Relaxed crystal structures

ZnNiTiO(PO4)2 (Pnma), relaxed in r2SCAN+U:
{"group": "Pnma", "cell": {"a": 14.122, "b": 6.168, "c": 7.505}, "sites": [["Zn", "4c", 0.2094, 0.25, 0.1738], ["Ni", "4a", 0, 0, 0], ["Ti", "4c", 0.112, 0.25, 0.6604], ["P", "4c", 0.3023, 0.25, 0.5924], ["P", "4c", 0.4315, 0.25, 0.1443], ["O", "4c", 0.0093, 0.25, 0.4942], ["O", "4c", 0.046, 0.25, 0.8529], ["O", "4c", 0.233, 0.25, 0.4321], ["O", "4c", 0.2392, 0.25, 0.7603], ["O", "4c", 0.4767, 0.25, 0.3293], ["O", "8d", 0.1367, 0.5583, 0.6227], ["O", "8d", 0.1401, 0.535, 0.0975]]}

ZnNiO2 (R-3m), relaxed in r2SCAN+U:
{"group": "R-3m", "cell": {"a": 2.991, "c": 14.634}, "sites": [["Ni", "3a", 0, 0, 0], ["Zn", "3b", 0, 0, 0.5], ["O", "6c", 0, 0, 0.2512]]}

Mg2NiO3 (P-3m1), relaxed in r2SCAN+U:
{"group": "P-3m1", "cell": {"a": 2.975, "c": 7.231}, "sites": [["Ni", "1a", 0, 0, 0], ["Mg", "2d", "1/3", "2/3", 0.3321], ["O", "1b", 0, 0, 0.5], ["O", "2d", "1/3", "2/3", 0.8319]]}

Mg2Zn2NiO5 (R-3m), relaxed in r2SCAN+U:
{"group": "R-3m", "cell": {"a": 2.991, "c": 36.546}, "sites": [["Ni", "3a", 0, 0, 0], ["Zn", "6c", 0, 0, 0.4001], ["Mg", "6c", 0, 0, 0.1999], ["O", "6c", 0, 0, 0.3005], ["O", "6c", 0, 0, 0.101], ["O", "3b", 0, 0, 0.5]]}

Cd2NiO3 (P-3m1), relaxed in r2SCAN+U:
{"group": "P-3m1", "cell": {"a": 3.196, "c": 7.91}, "sites": [["Ni", "1a", 0, 0, 0], ["Cd", "2d", "1/3", "2/3", 0.3215], ["O", "1b", 0, 0, 0.5], ["O", "2d", "1/3", "2/3", 0.8598]]}

Mg4CdZnNiO7 (R3m), relaxed in r2SCAN+U:
{"group": "R3m", "cell": {"a": 3.022, "c": 52.344}, "sites": [["Ni", "3a", 0, 0, 0], ["Zn", "3a", 0, 0, 0.7129], ["Cd", "3a", 0, 0, 0.2822], ["Mg", "3a", 0, 0, 0.4259], ["Mg", "3a", 0, 0, 0.1387], ["Mg", "3a", 0, 0, 0.8515], ["Mg", "3a", 0, 0, 0.5643], ["O", "3a", 0, 0, 0.3561], ["O", "3a", 0, 0, 0.07], ["O", "3a", 0, 0, 0.7823], ["O", "3a", 0, 0, 0.4951], ["O", "3a", 0, 0, 0.2079], ["O", "3a", 0, 0, 0.9198], ["O", "3a", 0, 0, 0.6445]]}

Mg12Cd2Zn4Ni3O21 (Cm), relaxed in r2SCAN+U:
{"group": "Cm", "cell": {"a": 5.22, "b": 9.041, "c": 17.39, "beta": 95.74}, "sites": [["Ni", "2a", 0, 0, 0], ["Ni", "4b", -0.001, 0.3337, 0], ["O", "2a", 0.356, 0, 0.0702], ["O", "4b", 0.3555, 0.3333, 0.0685], ["Zn", "2a", 0.7128, 0, 0.1401], ["Zn", "4b", 0.7126, 0.3333, 0.1401], ["O", "2a", 0.0695, 0, 0.2122], ["O", "4b", 0.0703, 0.3331, 0.2123], ["Mg", "2a", 0.4261, 0, 0.2805], ["Mg", "4b", 0.4261, 0.3333, 0.2806], ["O", "2a", 0.7828, 0, 0.3505], ["O", "4b", 0.7828, 0.3334, 0.3505], ["Mg", "2a", 0.1394, 0, 0.4203], ["Mg", "4b", 0.1394, 0.3333, 0.4202], ["O", "2a", 0.4965, 0, 0.4901], ["O", "4b", 0.4957, 0.3331, 0.4901], ["Mg", "2a", 0.853, 0, 0.5599], ["Mg", "4b", 0.8524, 0.3335, 0.5599], ["O", "2a", 0.2088, 0, 0.6286], ["O", "4b", 0.2094, 0.3333, 0.6303], ["Mg", "2a", 0.5649, 0, 0.6997], ["Mg", "4b", 0.5664, 0.3338, 0.6997], ["O", "2a", 0.9354, 0, 0.7674], ["O", "4b", 0.915, 0.3401, 0.7674], ["Zn", "2a", 0.2823, 0, 0.8488], ["Cd", "4b", 0.2828, 0.3333, 0.8505], ["O", "2a", 0.6263, 0, 0.9318], ["O", "4b", 0.6517, 0.3418, 0.9318]]}

Mg2Zn2NiO5 (R-3m), relaxed in HSE06:
{"group": "R-3m", "cell": {"a": 2.991, "c": 36.524}, "sites": [["Ni", "3a", 0, 0, 0], ["Zn", "6c", 0, 0, 0.4], ["Mg", "6c", 0, 0, 0.1998], ["O", "6c", 0, 0, 0.3007], ["O", "6c", 0, 0, 0.1011], ["O", "3b", 0, 0, 0.5]]}

Mg14Cd4Ni3O21 (C2/m), relaxed in r2SCAN+U:
{"group": "C2/m", "cell": {"a": 5.277, "b": 9.138, "c": 17.565, "beta": 95.73}, "sites": [["Ni", "2a", 0, 0, 0], ["Ni", "4g", 0, 0.3334, 0], ["O", "4i", 0.3768, 0, 0.0686], ["O", "8j", 0.3466, 0.3427, 0.0666], ["Mg", "4i", 0.7152, 0, 0.1464], ["Cd", "8j", 0.7151, 0.3331, 0.1459], ["O", "4i", 0.0577, 0, 0.2258], ["O", "8j", 0.0843, 0.3418, 0.226], ["Mg", "4i", 0.4319, 0, 0.2932], ["Mg", "8j", 0.4309, 0.3337, 0.2933], ["O", "4i", 0.7881, 0, 0.3637], ["O", "8j", 0.7872, 0.3334, 0.3615], ["Mg", "4i", 0.1432, 0, 0.4311], ["Mg", "8j", 0.144, 0.3336, 0.4311], ["O", "2d", 0, 0.5, 0.5], ["O", "4h", 0, 0.1674, 0.5]]}

Mg13Cd3Zn2Ni3O21 (Cm), relaxed in r2SCAN+U:
{"group": "Cm", "cell": {"a": 5.229, "b": 9.057, "c": 17.53, "beta": 95.71}, "sites": [["Ni", "2a", 0, 0, 0], ["Ni", "4b", -0.002, 0.3327, 0], ["O", "2a", 0.3575, 0, 0.0686], ["O", "4b", 0.3536, 0.3346, 0.0686], ["Mg", "2a", 0.7111, 0, 0.1374], ["Zn", "4b", 0.7115, 0.3333, 0.1385], ["O", "2a", 0.0643, 0, 0.209], ["O", "4b", 0.0703, 0.3353, 0.209], ["Mg", "2a", 0.4232, 0, 0.2771], ["Mg", "4b", 0.4249, 0.3328, 0.2771], ["O", "2a", 0.7809, 0, 0.3467], ["O", "4b", 0.7807, 0.3333, 0.3463], ["Mg", "2a", 0.1369, 0, 0.4156], ["Mg", "4b", 0.1373, 0.3335, 0.4156], ["O", "2a", 0.4935, 0, 0.4848], ["O", "4b", 0.4937, 0.3333, 0.4848], ["Mg", "2a", 0.85, 0, 0.5541], ["Mg", "4b", 0.85, 0.3333, 0.554], ["O", "2a", 0.2064, 0, 0.6232], ["O", "4b", 0.2064, 0.3333, 0.6232], ["Mg", "2a", 0.5629, 0, 0.6926], ["Mg", "4b", 0.5629, 0.3333, 0.6926], ["O", "2a", 0.9185, 0, 0.7592], ["O", "4b", 0.9184, 0.3333, 0.7592], ["Cd", "2a", 0.281, 0, 0.8465], ["Cd", "4b", 0.2808, 0.3334, 0.8465], ["O", "2a", 0.6431, 0, 0.9333], ["O", "4b", 0.6431, 0.3333, 0.9333]]}

Mg13Cd2Zn3Ni3O21 (Cm), relaxed in r2SCAN+U:
{"group": "Cm", "cell": {"a": 5.216, "b": 9.032, "c": 17.382, "beta": 95.72}, "sites": [["Ni", "2a", 0, 0, 0], ["Ni", "4b", -0.0031, 0.333, -0.0001], ["O", "2a", 0.3572, 0, 0.0703], ["O", "4b", 0.3528, 0.3347, 0.0687], ["Mg", "2a", 0.7113, 0, 0.1388], ["Zn", "4b", 0.7117, 0.3333, 0.1399], ["O", "2a", 0.0645, 0, 0.211], ["O", "4b", 0.0712, 0.3351, 0.2111], ["Mg", "2a", 0.424, 0, 0.2798], ["Mg", "4b", 0.4258, 0.3328, 0.2799], ["O", "2a", 0.7819, 0, 0.3501], ["O", "4b", 0.7817, 0.3334, 0.3497], ["Mg", "2a", 0.138, 0, 0.4197], ["Mg", "4b", 0.1385, 0.3335, 0.4196], ["O", "2a", 0.4953, 0, 0.4896], ["O", "4b", 0.4947, 0.333, 0.4896], ["Mg", "2a", 0.8518, 0, 0.5594], ["Mg", "4b", 0.8513, 0.3335, 0.5594], ["O", "2a", 0.2076, 0, 0.6281], ["O", "4b", 0.2083, 0.3333, 0.6299], ["Mg", "2a", 0.5637, 0, 0.6993], ["Mg", "4b", 0.5651, 0.3338, 0.6993], ["O", "2a", 0.9342, 0, 0.7671], ["O", "4b", 0.9137, 0.3401, 0.7671], ["Zn", "2a", 0.2813, 0, 0.8486], ["Cd", "4b", 0.2814, 0.3334, 0.8502], ["O", "2a", 0.6243, 0, 0.9316], ["O", "4b", 0.65, 0.3416, 0.9317]]}

Mg12Cd2Zn4Ni3O21 (P-3m1), relaxed in r2SCAN+U:
{"group": "P-3m1", "cell": {"a": 3.01, "c": 51.888}, "sites": [["Ni", "1a", 0, 0, 0], ["O", "2d", "1/3", "2/3", 0.9768], ["Mg", "2d", "1/3", "2/3", 0.0459], ["O", "2c", 0, 0, 0.0693], ["Mg", "2d", "1/3", "2/3", 0.9074], ["O", "2d", "1/3", "2/3", 0.1153], ["Ni", "2c", 0, 0, 0.1385], ["O", "2d", "1/3", "2/3", 0.8383], ["Mg", "2d", "1/3", "2/3", 0.1845], ["O", "2c", 0, 0, 0.2078], ["Mg", "2d", "1/3", "2/3", 0.7689], ["O", "2d", "1/3", "2/3", 0.2544], ["Mg", "2c", 0, 0, 0.2777], ["O", "2d", "1/3", "2/3", 0.6991], ["Mg", "2d", "1/3", "2/3", 0.3243], ["O", "2c", 0, 0, 0.347], ["Zn", "2d", "1/3", "2/3", 0.6289], ["O", "2d", "1/3", "2/3", 0.3949], ["Zn", "2c", 0, 0, 0.4188], ["O", "2d", "1/3", "2/3", 0.558], ["Cd", "2d", "1/3", "2/3", 0.4713], ["O", "1b", 0, 0, 0.5]]}
